Relaxed structures: I4/mcm Mo5Si3(110) on Fm-3m Cu(111)

2 cells of Mo5Si3(110) on 12 of Cu(111), with [001] along [10-1]; the film is strained by +3.2% and −3.7% in the plane and +0.7% along its normal. The learned potential PET-MAD placed the film on the substrate, for up to three pairs of terminations. DFT then relaxed up to 6 Å on each side of the interface, with the rest of the substrate held and the rest of the film rigid, and the same atoms of each slab alone.

The interface (72 Cu, 40 Mo and 24 Si atoms), relaxed in r2SCAN+rVV10:
136
Lattice="-5.0479 0 0 0 -13.1148 0 0 0 38.4" pbc="T T F"
Cu -3.785 -12.391 6.824
Cu -1.261 -12.391 6.824
Cu -5.047 -10.205 6.824
Cu -2.523 -10.205 6.824
Cu -3.785 -8.019 6.824
Cu -1.261 -8.019 6.824
Cu -5.047 -5.834 6.824
Cu -2.523 -5.834 6.824
Cu -3.785 -3.648 6.824
Cu -1.261 -3.648 6.824
Cu -5.047 -1.462 6.824
Cu -2.523 -1.462 6.824
Cu -2.524 -11.663 8.852
Cu 0 -11.663 8.852
Cu -3.786 -9.477 8.852
Cu -1.262 -9.477 8.852
Cu -2.524 -7.291 8.852
Cu 0 -7.291 8.852
Cu -3.786 -5.106 8.852
Cu -1.262 -5.106 8.852
Cu -2.524 -2.92 8.852
Cu 0 -2.92 8.852
Cu -3.786 -0.734 8.852
Cu -1.262 -0.734 8.852
Cu -5.043 -13.113 10.884
Cu -2.519 -13.113 10.884
Cu -3.781 -10.927 10.884
Cu -1.257 -10.927 10.884
Cu -5.043 -8.741 10.884
Cu -2.519 -8.741 10.884
Cu -3.781 -6.555 10.884
Cu -1.257 -6.555 10.884
Cu -5.043 -4.369 10.884
Cu -2.519 -4.369 10.884
Cu -3.781 -2.184 10.884
Cu -1.257 -2.184 10.884
Cu -3.766 -12.392 12.929
Cu -5.035 -10.194 12.923
Cu -2.508 -10.202 12.892
Cu -0.014 -5.834 12.93
Cu -3.793 -3.637 12.923
Cu -1.272 -3.645 12.892
Cu -1.232 -12.387 12.952
Cu -3.802 -7.994 12.981
Cu -1.283 -7.975 12.951
Cu -2.548 -5.829 12.953
Cu -5.025 -1.437 12.981
Cu -2.496 -1.418 12.951
Cu -2.502 -11.695 14.945
Cu -3.712 -9.509 14.942
Cu -1.254 -9.431 14.893
Cu -1.282 -5.138 14.948
Cu -0.071 -2.952 14.941
Cu -2.528 -2.874 14.893
Cu -4.967 -11.682 14.976
Cu -3.863 -5.125 14.979
Cu -0.056 -7.261 15.103
Cu -2.591 -7.249 15.142
Cu -3.726 -0.702 15.102
Cu -1.192 -0.69 15.142
Cu -1.23 -10.913 16.774
Cu -2.555 -4.35 16.778
Cu -4.926 -8.881 16.882
Cu -3.909 -2.32 16.878
Cu -3.688 -11.026 17.111
Cu -2.437 -8.736 17.099
Cu -0.099 -4.466 17.112
Cu -1.349 -2.175 17.099
Cu -2.209 -13.043 17.488
Cu -4.094 -6.623 17.467
Cu -1.585 -6.484 17.486
Cu -4.748 -0.064 17.467
Mo -0.665 -11.106 19.122
Si -3.229 -9.755 19.061
Mo -3.136 -4.549 19.123
Si -0.573 -3.2 19.062
Mo -0.65 -8.398 19.159
Mo -3.148 -1.841 19.159
Mo -3.254 -12.153 19.874
Mo -3.071 -7.363 19.872
Mo -0.546 -5.596 19.874
Mo -0.728 -0.807 19.871
Si -0.661 -11.965 21.408
Mo -1.934 -9.756 21.376
Mo -4.409 -9.748 21.386
Si -0.631 -7.537 21.434
Si -3.143 -5.408 21.41
Mo -4.441 -3.19 21.386
Mo -1.868 -3.199 21.376
Si -3.17 -0.979 21.433
Mo -3.184 -12.061 22.735
Mo -3.147 -7.44 22.734
Mo -0.618 -5.503 22.735
Mo -0.655 -0.882 22.735
Si -3.161 -9.751 23.658
Si -0.641 -3.193 23.658
Mo -0.649 -11.059 23.778
Mo -0.635 -8.449 23.786
Mo -3.153 -4.502 23.779
Mo -3.166 -1.892 23.786
Si -4.425 -13.031 24.788
Si -1.901 -13.031 24.789
Si -4.425 -6.474 24.789
Si -1.901 -6.473 24.788
Mo -3.163 -11.054 25.813
Mo -3.162 -8.45 25.814
Mo -0.639 -4.497 25.813
Mo -0.638 -1.893 25.814
Si -0.638 -9.751 25.937
Si -3.162 -3.194 25.937
Mo -0.639 -12.071 26.815
Mo -0.638 -7.431 26.816
Mo -3.163 -5.513 26.815
Mo -3.162 -0.874 26.816
Si -3.165 -11.96 28.208
Mo -4.436 -9.751 28.196
Mo -1.894 -9.753 28.194
Si -3.162 -7.542 28.209
Si -0.641 -5.402 28.208
Mo -4.418 -3.195 28.194
Mo -1.912 -3.194 28.196
Si -0.638 -0.984 28.209
Mo -0.642 -12.045 29.605
Mo -0.64 -7.458 29.603
Mo -3.166 -5.487 29.605
Mo -3.164 -0.901 29.603
Mo -3.162 -11.056 30.571
Si -0.641 -9.751 30.6
Mo -3.166 -8.442 30.573
Mo -0.638 -4.499 30.571
Si -3.165 -3.194 30.6
Mo -0.642 -1.885 30.573
Si -4.431 -13.028 31.623
Si -1.906 -13.027 31.63
Si -4.43 -6.47 31.63
Si -1.907 -6.471 31.623

The strained slab of I4/mcm Mo5Si3(110) alone (40 Mo and 24 Si atoms), relaxed in r2SCAN+rVV10:
64
Lattice="-5.0479 0 0 0 -13.1148 0 0 0 25.92" pbc="T T F"
Si -3.169 -9.722 6.596
Si -0.645 -3.165 6.596
Mo -0.646 -10.955 6.82
Mo -0.645 -8.49 6.82
Mo -3.169 -4.398 6.82
Mo -3.17 -1.933 6.82
Mo -3.17 -12.058 7.638
Mo -3.169 -7.386 7.638
Mo -0.645 -5.5 7.638
Mo -0.646 -0.829 7.638
Mo -4.406 -9.722 9.026
Mo -1.933 -9.723 9.026
Mo -4.457 -3.164 9.026
Mo -1.882 -3.165 9.026
Si -0.645 -11.925 9.057
Si -0.646 -7.52 9.056
Si -3.171 -5.367 9.057
Si -3.168 -0.962 9.056
Mo -3.17 -12.045 10.392
Mo -3.17 -7.4 10.392
Mo -0.645 -5.487 10.392
Mo -0.646 -0.843 10.392
Si -3.17 -9.722 11.31
Si -0.646 -3.165 11.31
Mo -0.646 -11.028 11.435
Mo -0.645 -8.417 11.435
Mo -3.17 -4.471 11.436
Mo -3.17 -1.86 11.434
Si -4.432 -13.001 12.452
Si -1.908 -13.002 12.453
Si -4.432 -6.444 12.453
Si -1.908 -6.444 12.452
Mo -3.17 -11.025 13.477
Mo -3.169 -8.421 13.478
Mo -0.646 -4.468 13.477
Mo -0.645 -1.863 13.478
Si -0.645 -9.722 13.601
Si -3.169 -3.165 13.601
Mo -0.646 -12.042 14.48
Mo -0.645 -7.402 14.48
Mo -3.17 -5.484 14.48
Mo -3.169 -0.845 14.48
Si -3.172 -11.931 15.872
Mo -4.443 -9.722 15.86
Mo -1.901 -9.724 15.858
Si -3.169 -7.512 15.873
Si -0.648 -5.373 15.872
Mo -4.425 -3.166 15.858
Mo -1.919 -3.165 15.86
Si -0.645 -0.955 15.873
Mo -0.649 -12.015 17.269
Mo -0.647 -7.429 17.267
Mo -3.173 -5.458 17.269
Mo -3.171 -0.871 17.267
Mo -3.168 -11.027 18.236
Mo -3.173 -8.413 18.237
Mo -0.644 -4.47 18.236
Mo -0.649 -1.856 18.237
Si -0.648 -9.722 18.264
Si -3.172 -3.165 18.264
Si -4.437 -12.999 19.287
Si -1.913 -12.998 19.295
Si -4.437 -6.441 19.295
Si -1.913 -6.442 19.287

The interface (72 Cu, 40 Mo and 24 Si atoms), relaxed in r2SCAN+rVV10:
136
Lattice="-5.0479 0 0 0 -13.1148 0 0 0 38.4" pbc="T T F"
Cu -3.785 -12.391 6.734
Cu -1.261 -12.391 6.734
Cu -5.047 -10.205 6.734
Cu -2.523 -10.205 6.734
Cu -3.785 -8.019 6.734
Cu -1.261 -8.019 6.734
Cu -5.047 -5.834 6.734
Cu -2.523 -5.834 6.734
Cu -3.785 -3.648 6.734
Cu -1.261 -3.648 6.734
Cu -5.047 -1.462 6.734
Cu -2.523 -1.462 6.734
Cu -2.524 -11.663 8.761
Cu 0 -11.663 8.761
Cu -3.786 -9.477 8.761
Cu -1.262 -9.477 8.761
Cu -2.524 -7.291 8.761
Cu 0 -7.291 8.761
Cu -3.786 -5.106 8.761
Cu -1.262 -5.106 8.761
Cu -2.524 -2.92 8.761
Cu 0 -2.92 8.761
Cu -3.786 -0.734 8.761
Cu -1.262 -0.734 8.761
Cu -5.043 -13.113 10.794
Cu -2.519 -13.113 10.794
Cu -3.781 -10.927 10.794
Cu -1.257 -10.927 10.794
Cu -5.043 -8.741 10.794
Cu -2.519 -8.741 10.794
Cu -3.781 -6.555 10.794
Cu -1.257 -6.555 10.794
Cu -5.043 -4.369 10.794
Cu -2.519 -4.369 10.794
Cu -3.781 -2.184 10.794
Cu -1.257 -2.184 10.794
Cu -3.816 -12.387 12.841
Cu -2.528 -10.207 12.843
Cu -1.24 -7.994 12.843
Cu -5.025 -5.807 12.828
Cu -1.258 -3.656 12.811
Cu -3.783 -3.647 12.812
Cu -0.014 -1.44 12.813
Cu -1.248 -12.372 12.867
Cu -5.014 -10.207 12.873
Cu -3.745 -8.028 12.89
Cu -2.504 -5.851 12.877
Cu -2.532 -1.44 12.852
Cu -2.593 -11.747 14.831
Cu -1.265 -9.466 14.789
Cu -4.982 -7.195 14.831
Cu -2.515 -2.966 14.816
Cu -0.008 -2.87 14.805
Cu -3.722 -5.083 14.902
Cu -1.232 -5.087 14.931
Cu -3.846 -0.751 14.906
Cu -1.281 -0.741 14.934
Cu -0.046 -11.643 15.108
Cu -3.779 -9.48 15.068
Cu -2.471 -7.305 15.105
Cu -2.135 -10.536 16.747
Cu -0.339 -8.429 16.742
Cu -4.972 -4.106 16.799
Cu -2.56 -1.734 16.805
Cu -3.637 -12.687 17.073
Cu -1.196 -12.676 17.139
Cu -3.893 -6.27 17.07
Cu -1.284 -6.286 17.128
Cu -2.365 -4.191 17.099
Cu -0.118 -1.654 17.092
Cu -4.53 -10.56 17.482
Cu -2.992 -8.397 17.474
Si -3.766 -2.92 18.401
Si -1.239 -9.477 18.528
Si -4.981 -12.743 19.176
Si -2.543 -6.21 19.172
Mo -2.547 -11.46 19.319
Mo -4.977 -7.495 19.316
Mo -0.07 -4.91 19.299
Mo -2.41 -0.929 19.301
Mo -4.96 -10.469 20.343
Mo -2.566 -8.484 20.34
Mo -2.451 -3.911 20.254
Mo -0.029 -1.929 20.256
Mo -3.783 -12.765 21.621
Mo -1.205 -12.768 21.624
Mo -3.744 -6.188 21.619
Mo -1.274 -6.185 21.623
Si -5.001 -3.987 21.636
Si -2.526 -1.852 21.637
Si -2.47 -10.568 21.66
Si -0.01 -8.384 21.66
Mo -5.026 -10.433 23.039
Mo -2.5 -8.52 23.039
Mo -2.503 -3.873 23.024
Mo -5.023 -1.966 23.025
Si -5.019 -12.76 23.909
Si -2.508 -6.193 23.908
Mo -2.5 -11.454 24.036
Mo -5.025 -7.5 24.036
Mo -5.024 -4.897 24.036
Mo -2.502 -0.942 24.036
Si -3.763 -9.477 25.061
Si -1.239 -9.477 25.062
Si -3.763 -2.92 25.062
Si -1.239 -2.919 25.061
Mo -5.024 -11.454 26.087
Mo -2.501 -7.5 26.086
Mo -2.5 -4.896 26.087
Mo -5.025 -0.943 26.086
Si -2.5 -12.755 26.21
Si -5.024 -6.197 26.21
Mo -2.503 -10.434 27.096
Mo -5.023 -8.517 27.095
Mo -5.027 -3.877 27.096
Mo -2.499 -1.96 27.095
Mo -1.263 -12.762 28.482
Mo -3.743 -12.749 28.481
Si -4.987 -10.546 28.457
Si -2.539 -8.406 28.458
Mo -3.787 -6.205 28.482
Mo -1.219 -6.192 28.481
Si -2.463 -3.988 28.457
Si -0.015 -1.848 28.458
Mo -2.378 -10.436 29.886
Mo -0.099 -8.517 29.888
Mo -4.902 -3.879 29.886
Mo -2.623 -1.959 29.888
Mo -5.008 -11.443 30.767
Mo -2.502 -7.5 30.768
Mo -2.484 -4.885 30.767
Mo -5.026 -0.943 30.768
Si -2.492 -12.755 30.863
Si -5.016 -6.198 30.863
Si -3.756 -9.472 31.738
Si -1.232 -2.915 31.738

The strained slab of I4/mcm Mo5Si3(110) alone (40 Mo and 24 Si atoms), relaxed in r2SCAN+rVV10:
64
Lattice="-5.0479 0 0 0 -13.1148 0 0 0 26.88" pbc="T T F"
Si -1.238 -9.478 6.733
Si -3.761 -2.921 6.733
Si -5.021 -12.757 7.605
Si -2.498 -6.199 7.605
Mo -2.5 -11.422 7.764
Mo -5.022 -7.535 7.764
Mo -5.024 -4.864 7.764
Mo -2.498 -0.977 7.764
Mo -4.904 -10.414 8.607
Mo -2.619 -8.542 8.607
Mo -2.38 -3.857 8.607
Mo -0.095 -1.984 8.607
Mo -3.788 -12.759 10.002
Mo -1.21 -12.754 10.002
Si -2.457 -10.561 10.05
Si -0.017 -8.395 10.05
Mo -3.734 -6.197 10.002
Mo -1.265 -6.202 10.002
Si -4.981 -4.004 10.05
Si -2.542 -1.838 10.05
Mo -5.021 -10.441 11.383
Mo -2.501 -8.515 11.383
Mo -2.497 -3.884 11.383
Mo -5.025 -1.958 11.383
Si -5.023 -12.757 12.292
Si -2.499 -6.199 12.292
Mo -2.498 -11.456 12.412
Mo -5.024 -7.501 12.412
Mo -5.022 -4.898 12.412
Mo -2.5 -0.944 12.412
Si -3.761 -9.478 13.437
Si -1.238 -9.478 13.438
Si -3.761 -2.921 13.438
Si -1.237 -2.921 13.437
Mo -5.022 -11.455 14.463
Mo -2.5 -7.502 14.462
Mo -2.499 -4.897 14.463
Mo -5.024 -0.944 14.462
Si -2.498 -12.756 14.586
Si -5.022 -6.199 14.586
Mo -2.501 -10.435 15.472
Mo -5.021 -8.518 15.47
Mo -5.025 -3.878 15.472
Mo -2.497 -1.961 15.47
Si -4.986 -10.547 16.832
Si -2.537 -8.407 16.834
Si -2.462 -3.99 16.832
Si -0.013 -1.85 16.834
Mo -3.741 -12.751 16.857
Mo -1.261 -12.764 16.857
Mo -3.785 -6.206 16.857
Mo -1.217 -6.193 16.857
Mo -2.377 -10.438 18.261
Mo -0.097 -8.518 18.264
Mo -4.9 -3.88 18.261
Mo -2.621 -1.961 18.264
Mo -5.007 -11.444 19.143
Mo -2.5 -7.502 19.143
Mo -2.483 -4.887 19.143
Mo -5.024 -0.944 19.143
Si -2.49 -12.757 19.239
Si -5.014 -6.199 19.239
Si -3.754 -9.474 20.114
Si -1.23 -2.916 20.114

The interface (72 Cu, 40 Mo and 24 Si atoms), relaxed in r2SCAN+rVV10:
136
Lattice="-5.0479 0 0 0 -13.1148 0 0 0 38.4" pbc="T T F"
Cu -3.785 -12.391 7.04
Cu -1.261 -12.391 7.04
Cu -5.047 -10.205 7.04
Cu -2.523 -10.205 7.04
Cu -3.785 -8.019 7.04
Cu -1.261 -8.019 7.04
Cu -5.047 -5.834 7.04
Cu -2.523 -5.834 7.04
Cu -3.785 -3.648 7.04
Cu -1.261 -3.648 7.04
Cu -5.047 -1.462 7.04
Cu -2.523 -1.462 7.04
Cu -2.524 -11.663 9.067
Cu 0 -11.663 9.067
Cu -3.786 -9.477 9.067
Cu -1.262 -9.477 9.067
Cu -2.524 -7.291 9.067
Cu 0 -7.291 9.067
Cu -3.786 -5.106 9.067
Cu -1.262 -5.106 9.067
Cu -2.524 -2.92 9.067
Cu 0 -2.92 9.067
Cu -3.786 -0.734 9.067
Cu -1.262 -0.734 9.067
Cu -5.043 -13.113 11.1
Cu -2.519 -13.113 11.1
Cu -3.781 -10.927 11.1
Cu -1.257 -10.927 11.1
Cu -5.043 -8.741 11.1
Cu -2.519 -8.741 11.1
Cu -3.781 -6.555 11.1
Cu -1.257 -6.555 11.1
Cu -5.043 -4.369 11.1
Cu -2.519 -4.369 11.1
Cu -3.781 -2.184 11.1
Cu -1.257 -2.184 11.1
Cu -5.012 -10.211 13.125
Cu -2.485 -10.21 13.14
Cu -3.816 -3.652 13.139
Cu -1.29 -3.654 13.124
Cu -3.737 -12.375 13.172
Cu -1.221 -12.375 13.18
Cu -3.841 -8.012 13.151
Cu -1.308 -8.006 13.151
Cu -2.564 -5.817 13.172
Cu -0.032 -5.818 13.179
Cu -2.46 -1.455 13.151
Cu -4.994 -1.448 13.152
Cu -4.937 -11.614 15.248
Cu -3.663 -9.506 15.163
Cu -1.119 -9.504 15.153
Cu -2.689 -7.265 15.181
Cu -0.157 -7.241 15.233
Cu -1.364 -5.056 15.248
Cu -2.64 -2.949 15.163
Cu -0.136 -2.947 15.152
Cu -3.613 -0.707 15.181
Cu -1.098 -0.683 15.235
Cu -2.418 -11.611 15.295
Cu -3.883 -5.053 15.293
Cu -2.094 -8.76 17.131
Cu -4.211 -2.203 17.129
Cu -4.529 -12.916 17.221
Cu -4.596 -8.655 17.166
Cu -1.776 -6.358 17.221
Cu -1.709 -2.097 17.166
Cu -1.995 -12.783 17.356
Cu -4.309 -6.226 17.351
Cu -3.326 -10.776 17.586
Cu -0.715 -10.761 17.576
Cu -2.979 -4.219 17.589
Cu -0.542 -4.204 17.577
Si -3.155 -7.59 18.871
Si -0.661 -7.582 18.88
Si -3.151 -1.036 18.871
Si -0.595 -1.026 18.881
Si -1.923 -10.834 19.701
Si -4.383 -4.277 19.702
Mo -4.422 -12.123 19.835
Mo -1.882 -5.565 19.836
Mo -4.443 -9.544 19.857
Mo -1.861 -2.986 19.858
Mo -1.903 -8.551 20.891
Mo -4.412 -6.562 20.867
Mo -4.403 -1.994 20.892
Mo -1.894 -0.005 20.866
Si -4.42 -13.017 22.21
Mo -3.127 -10.832 22.168
Mo -0.662 -10.833 22.172
Si -4.421 -8.641 22.217
Si -1.886 -6.46 22.21
Mo -3.178 -4.274 22.167
Mo -0.596 -4.275 22.173
Si -1.885 -2.083 22.217
Mo -1.891 -8.503 23.601
Mo -4.414 -6.599 23.597
Mo -4.414 -1.946 23.601
Mo -1.892 -0.042 23.597
Si -1.891 -10.831 24.47
Si -4.415 -4.274 24.47
Mo -4.415 -12.133 24.595
Mo -4.414 -9.531 24.595
Mo -1.892 -5.576 24.595
Mo -1.89 -2.973 24.595
Si -3.153 -7.554 25.62
Si -0.629 -7.553 25.619
Si -3.153 -0.996 25.619
Si -0.629 -0.996 25.62
Mo -1.89 -12.134 26.646
Mo -1.888 -9.528 26.645
Mo -4.414 -5.577 26.646
Mo -4.412 -2.971 26.645
Si -4.415 -10.83 26.737
Si -1.891 -4.273 26.737
Mo -4.413 -8.509 27.661
Mo -1.89 -6.594 27.66
Mo -1.889 -1.952 27.661
Mo -4.414 -0.036 27.66
Si -1.891 -13.036 29.004
Mo -3.18 -10.829 29.037
Mo -0.6 -10.832 29.037
Si -1.886 -8.623 29.004
Si -4.415 -6.479 29.004
Mo -3.124 -4.275 29.037
Mo -0.656 -4.271 29.037
Si -4.41 -2.066 29.004
Mo -4.411 -8.515 30.404
Mo -1.887 -6.586 30.404
Mo -1.887 -1.957 30.404
Mo -4.411 -0.028 30.404
Mo -1.892 -12.044 31.238
Mo -1.888 -9.61 31.235
Mo -4.416 -5.487 31.238
Mo -4.412 -3.053 31.235
Si -4.41 -10.831 31.446
Si -1.887 -4.274 31.446

The strained slab of I4/mcm Mo5Si3(110) alone (40 Mo and 24 Si atoms), relaxed in r2SCAN+rVV10:
64
Lattice="-5.0479 0 0 0 -13.1148 0 0 0 25.92" pbc="T T F"
Si -3.153 -7.566 6.709
Si -0.629 -7.567 6.709
Si -3.153 -1.009 6.709
Si -0.629 -1.009 6.709
Si -1.89 -10.846 7.621
Si -4.414 -4.288 7.621
Mo -4.414 -12.152 7.703
Mo -4.415 -9.538 7.702
Mo -1.891 -5.595 7.703
Mo -1.891 -2.981 7.703
Mo -1.891 -8.559 8.719
Mo -4.415 -6.575 8.72
Mo -4.415 -2.002 8.719
Mo -1.891 -0.018 8.72
Mo -3.126 -10.846 10.033
Mo -0.656 -10.846 10.033
Mo -3.18 -4.288 10.033
Mo -0.602 -4.288 10.033
Si -4.415 -13.035 10.053
Si -4.414 -8.657 10.053
Si -1.891 -6.477 10.053
Si -1.89 -2.099 10.053
Mo -1.89 -8.515 11.442
Mo -4.415 -6.619 11.442
Mo -4.414 -1.958 11.442
Mo -1.891 -0.062 11.442
Si -1.89 -10.845 12.32
Si -4.414 -4.288 12.32
Mo -4.415 -12.148 12.445
Mo -4.414 -9.545 12.445
Mo -1.891 -5.59 12.445
Mo -1.89 -2.987 12.445
Si -3.153 -7.568 13.47
Si -0.629 -7.567 13.469
Si -3.153 -1.01 13.469
Si -0.629 -1.01 13.47
Mo -1.889 -12.149 14.496
Mo -1.888 -9.543 14.495
Mo -4.413 -5.591 14.496
Mo -4.412 -2.985 14.495
Si -4.415 -10.844 14.587
Si -1.891 -4.287 14.587
Mo -4.413 -8.523 15.511
Mo -1.89 -6.608 15.51
Mo -1.889 -1.966 15.511
Mo -4.414 -0.051 15.51
Si -1.89 -13.05 16.854
Mo -3.179 -10.843 16.887
Mo -0.6 -10.846 16.887
Si -1.885 -8.637 16.854
Si -4.414 -6.493 16.854
Mo -3.123 -4.289 16.887
Mo -0.655 -4.285 16.887
Si -4.409 -2.08 16.854
Mo -4.41 -8.529 18.255
Mo -1.886 -6.6 18.254
Mo -1.887 -1.972 18.255
Mo -4.41 -0.043 18.254
Mo -1.891 -12.059 19.088
Mo -1.887 -9.624 19.085
Mo -4.415 -5.501 19.088
Mo -4.411 -3.067 19.085
Si -4.41 -10.845 19.296
Si -1.886 -4.288 19.296
